Relaxed structures: R-3m Sr3V2O8(0001) on C2/m In2Ge2O7(110)

3 cells of Sr3V2O8(0001) on 3 of In2Ge2O7(110), with [1-210] along [1-10]; the film is strained by +3.4% and −2.8% in the plane and +0.1% along its normal. The learned potential PET-MAD placed the film on the substrate, for up to three pairs of terminations. DFT then relaxed up to 6 Å on each side of the interface, with the rest of the substrate held and the rest of the film rigid, and the same atoms of each slab alone.

The interface (24 Ge, 24 In, 156 O, 27 Sr and 18 V atoms), relaxed in r2SCAN+rVV10:
249
Lattice="-0.714 5.485 0 -14.8155 0 0 0 0 53.76" pbc="T T F"
O -14.989 2.613 6.708
O -10.051 2.613 6.708
O -5.112 2.613 6.708
O -11.846 0.142 6.968
O -6.907 0.142 6.968
O -1.969 0.142 6.968
In -13.558 3.894 7.489
In -8.619 3.894 7.489
In -3.681 3.894 7.489
Ge -11.021 1.515 7.689
Ge -6.083 1.515 7.689
Ge -1.144 1.515 7.689
O -12.19 2.593 8.514
O -7.251 2.593 8.514
O -2.313 2.593 8.514
O -14.847 0.961 8.924
O -9.908 0.961 8.924
O -4.97 0.961 8.924
O -14.202 4.074 9.461
O -9.264 4.074 9.461
O -4.325 4.074 9.461
Ge -15.125 5.358 10.212
Ge -10.187 5.358 10.212
Ge -5.248 5.358 10.212
In -12.749 2.867 10.584
In -7.81 2.867 10.584
In -2.872 2.867 10.584
O -11.592 4.682 11.012
O -6.653 4.682 11.012
O -1.715 4.682 11.012
O -13.474 0.969 11.212
O -8.535 0.969 11.212
O -3.597 0.969 11.212
O -11.312 2.071 12.096
O -6.374 2.071 12.096
O -1.435 2.071 12.096
O -13.949 3.906 12.081
O -9.011 3.906 12.081
O -4.072 3.906 12.081
In -12.019 0.142 12.622
In -7.081 0.142 12.622
In -2.142 0.142 12.622
Ge -10.341 3.225 12.998
Ge -5.402 3.225 12.998
Ge -0.464 3.225 12.998
O -11.312 4.422 13.841
O -6.374 4.422 13.841
O -1.435 4.422 13.841
O -14.488 2.309 14.231
O -9.55 2.309 14.231
O -4.611 2.309 14.231
O -12.726 0.197 14.622
O -7.787 0.197 14.622
O -2.849 0.197 14.622
Ge -13.697 1.394 15.464
Ge -8.759 1.394 15.464
Ge -3.82 1.394 15.464
In -12.019 4.477 15.84
In -7.081 4.477 15.84
In -2.142 4.477 15.84
O -10.089 0.713 16.382
O -5.151 0.713 16.382
O -0.212 0.713 16.382
O -12.726 2.547 16.367
O -7.787 2.547 16.367
O -2.849 2.547 16.367
O -12.521 0.009 17.331
O -7.582 0.009 17.331
O -2.644 0.009 17.331
O -10.598 3.659 17.346
O -5.66 3.659 17.346
O -0.721 3.659 17.346
In -11.305 1.73 17.872
In -6.367 1.73 17.872
In -1.428 1.73 17.872
Ge -14.565 4.813 18.248
Ge -9.627 4.813 18.248
Ge -4.688 4.813 18.248
O -14.823 0.525 19.091
O -9.884 0.525 19.091
O -4.946 0.525 19.091
O -13.774 3.897 19.481
O -8.836 3.897 19.481
O -3.897 3.897 19.481
O -12.012 1.784 19.872
O -7.073 1.784 19.872
O -2.135 1.784 19.872
Ge -12.983 2.982 20.715
Ge -8.045 2.982 20.715
Ge -3.106 2.982 20.715
In -10.591 0.58 21.09
In -5.652 0.58 21.09
In -0.714 0.58 21.09
O -14.313 2.301 21.632
O -9.375 2.301 21.632
O -4.437 2.301 21.632
O -12.012 4.135 21.617
O -7.073 4.135 21.617
O -2.135 4.135 21.617
O -9.853 5.236 22.391
O -4.898 5.249 22.467
O -14.831 5.256 22.452
O -6.811 1.586 22.642
O -11.762 1.57 22.687
O -1.861 1.564 22.742
In -10.525 3.331 23.097
In -5.564 3.331 23.092
In -0.624 3.331 23.156
Ge -8.213 0.856 23.386
Ge -13.148 0.824 23.472
Ge -3.247 0.815 23.524
O -9.122 1.989 24.336
O -13.218 4.898 24.312
O -14.063 1.956 24.45
O -4.25 1.969 24.375
O -8.339 5.026 24.38
O -3.429 5.026 24.607
O -10.904 3.641 25.147
O -6.01 3.726 25.121
O -0.977 3.826 25.216
Ge -12.232 4.63 25.697
Ge -7.32 4.728 25.719
Ge -2.347 4.693 25.931
O -11.019 0.635 26.442
In -9.754 2.292 26.353
In -4.928 2.411 26.361
In -14.702 2.483 26.482
O -6.034 0.594 26.668
O -1.168 0.739 26.686
O -8.196 3.615 26.757
O -3.137 3.438 26.877
O -13.066 3.715 26.921
O -9.96 2.08 28.522
O -5.245 2.871 28.516
O -0.468 3.266 28.524
Sr -11.774 0.066 28.713
Sr -2.371 1.655 28.666
Sr -7.399 4.423 28.813
O -14.216 0.595 29.045
O -4.568 0.329 29.305
O -10.034 4.737 29.272
O -2.543 4.807 29.549
V -0.866 4.64 29.568
O -12.232 3.185 29.703
V -10.547 3.19 29.737
O -7.101 1.216 29.756
V -5.486 1.671 29.776
O -1.838 1.892 31.01
O -11.556 0.397 31.081
O -7.02 4.04 31.095
Sr -13.935 2.203 31.157
O -15.163 4.453 31.192
Sr -8.827 0.653 31.341
O -4.916 2.062 31.344
O -9.95 2.921 31.324
Sr -4.282 4.537 31.283
V -11.76 0.031 32.714
V -2.096 2.01 32.673
V -7.257 3.749 32.732
O -12.841 3.876 33.101
O -2.857 0.573 33.24
O -7.682 2.132 33.167
O -2.953 3.405 33.163
O -12.975 1.055 33.3
O -8.455 4.819 33.293
O -10.247 0.444 33.413
O -0.535 2.144 33.35
O -5.743 4.178 33.414
Sr -5.293 1.301 33.83
Sr -10.469 3.129 33.83
Sr -0.83 4.958 33.83
Sr -8.515 0.71 35.245
Sr -13.692 2.538 35.245
Sr -4.053 4.366 35.245
O -1.106 0.7 35.823
O -6.283 2.528 35.823
O -11.459 4.357 35.823
O -11.118 1.61 35.861
O -3.679 1.632 35.855
O -1.48 3.438 35.861
O -8.856 3.46 35.855
O -14.032 5.288 35.855
O -6.656 5.266 35.861
V -11.729 0.103 36.439
V -2.09 1.932 36.439
V -7.267 3.76 36.439
O -8.543 0.745 37.655
O -13.719 2.574 37.655
O -4.08 4.402 37.655
Sr -5.296 1.31 37.896
Sr -10.472 3.138 37.896
Sr -0.833 4.966 37.896
O -11.695 0.048 38.138
O -2.056 1.877 38.138
O -7.233 3.705 38.138
V -8.506 0.69 39.354
V -13.682 2.518 39.354
V -4.043 4.346 39.354
O -14.293 1.011 39.931
O -6.918 0.995 39.935
O -12.095 2.824 39.935
O -4.654 2.839 39.931
O -9.83 4.668 39.931
O -2.456 4.652 39.935
O -4.315 0.09 39.97
O -9.492 1.919 39.97
O -14.668 3.747 39.97
Sr -11.719 0.082 40.549
Sr -2.08 1.91 40.549
Sr -7.256 3.739 40.549
Sr -5.303 1.319 41.964
Sr -10.479 3.147 41.964
Sr -0.84 4.976 41.964
O -2.693 0.297 42.447
O -7.869 2.125 42.447
O -13.046 3.954 42.447
O -12.845 1.163 42.544
O -3.206 2.991 42.544
O -8.383 4.819 42.544
O -10.175 0.548 42.633
O -0.536 2.376 42.633
O -5.712 4.205 42.633
V -8.528 0.685 43.099
V -13.705 2.513 43.099
V -4.066 4.341 43.099
O -5.371 1.669 44.387
O -10.547 3.498 44.387
O -0.908 5.326 44.387
Sr -2.18 1.665 44.639
Sr -7.356 3.494 44.639
Sr -12.533 5.322 44.639
O -8.326 0.843 44.773
O -13.502 2.671 44.773
O -3.863 4.5 44.773
V -5.364 1.254 46.045
V -10.54 3.083 46.045
V -0.901 4.911 46.045
O -10.8 1.417 46.362
O -1.161 3.245 46.362
O -6.338 5.073 46.362
O -3.859 1.746 46.689
O -9.035 3.574 46.689
O -14.212 5.402 46.689
O -1.408 0.315 46.809
O -6.584 2.143 46.809
O -11.761 3.972 46.809
Sr -8.537 0.589 47.049
Sr -13.713 2.417 47.049
Sr -4.074 4.245 47.049

The strained slab of R-3m Sr3V2O8(0001) alone (72 O, 27 Sr and 18 V atoms), relaxed in r2SCAN+rVV10:
117
Lattice="-0.714 5.485 0 -14.8155 0 0 0 0 32" pbc="T T F"
Sr -11.808 0.097 6.857
Sr -2.188 1.924 6.859
Sr -7.343 3.764 6.858
O -5.469 5.396 7.049
O -9.937 1.72 7.053
O -15.12 3.538 7.054
O -14.212 0.813 7.201
O -4.594 2.668 7.208
O -9.756 4.479 7.2
O -7.05 1.376 7.541
O -12.221 3.201 7.542
O -2.583 5.027 7.534
V -5.367 1.277 7.845
V -10.537 3.095 7.842
V -0.9 4.917 7.839
O -11.529 0.265 9.127
O -1.891 2.08 9.127
O -7.064 3.928 9.127
Sr -8.779 0.666 9.269
Sr -13.956 2.489 9.265
Sr -4.315 4.335 9.271
O -4.956 1.16 9.502
O -10.127 2.984 9.5
O -15.313 4.804 9.498
V -11.745 0.084 10.801
V -2.106 1.915 10.802
V -7.282 3.744 10.8
O -2.56 0.323 11.267
O -12.91 1.189 11.344
O -7.731 2.148 11.258
O -3.267 3.027 11.341
O -12.906 3.973 11.259
O -8.445 4.85 11.345
O -10.215 0.466 11.46
O -0.575 2.294 11.459
O -5.752 4.124 11.46
Sr -5.285 1.306 11.933
Sr -10.461 3.135 11.933
Sr -0.822 4.963 11.933
Sr -8.507 0.715 13.349
Sr -13.684 2.544 13.349
Sr -4.045 4.372 13.349
O -1.098 0.705 13.927
O -6.275 2.534 13.927
O -11.451 4.362 13.927
O -11.11 1.615 13.965
O -3.671 1.637 13.959
O -1.471 3.443 13.965
O -8.848 3.466 13.959
O -14.024 5.294 13.959
O -6.648 5.272 13.965
V -11.721 0.109 14.542
V -2.082 1.937 14.542
V -7.259 3.766 14.542
O -8.534 0.751 15.758
O -13.711 2.579 15.758
O -4.072 4.407 15.758
Sr -5.288 1.315 15.999
Sr -10.464 3.143 15.999
Sr -0.825 4.972 15.999
O -11.687 0.054 16.241
O -2.048 1.882 16.241
O -7.225 3.711 16.241
V -8.498 0.695 17.458
V -13.674 2.523 17.458
V -4.035 4.352 17.458
O -14.284 1.016 18.035
O -6.91 1.001 18.039
O -12.086 2.829 18.039
O -4.646 2.845 18.035
O -9.822 4.673 18.035
O -2.447 4.658 18.039
O -4.307 0.096 18.074
O -9.483 1.924 18.074
O -14.66 3.753 18.074
Sr -11.71 0.088 18.652
Sr -2.071 1.916 18.652
Sr -7.248 3.744 18.652
Sr -5.294 1.325 20.067
Sr -10.471 3.153 20.067
Sr -0.832 4.981 20.067
O -2.684 0.302 20.55
O -12.837 1.168 20.648
O -7.861 2.131 20.55
O -3.198 2.996 20.648
O -13.038 3.959 20.55
O -8.375 4.825 20.648
O -10.166 0.553 20.736
O -0.527 2.382 20.736
O -5.704 4.21 20.736
V -8.52 0.69 21.202
V -13.697 2.519 21.202
V -4.058 4.347 21.202
O -5.363 1.675 22.49
O -10.539 3.503 22.49
O -0.9 5.332 22.49
Sr -2.172 1.671 22.742
Sr -7.348 3.499 22.742
Sr -12.525 5.328 22.742
O -8.318 0.848 22.877
O -13.494 2.677 22.877
O -3.855 4.505 22.877
V -5.356 1.26 24.149
V -10.532 3.088 24.149
V -0.893 4.916 24.149
O -10.792 1.422 24.465
O -1.153 3.251 24.465
O -6.33 5.079 24.465
O -3.851 1.751 24.793
O -9.027 3.58 24.793
O -14.204 5.408 24.793
O -1.4 0.321 24.913
O -6.576 2.149 24.913
O -11.753 3.977 24.913
Sr -8.528 0.594 25.153
Sr -13.705 2.423 25.153
Sr -4.066 4.251 25.153
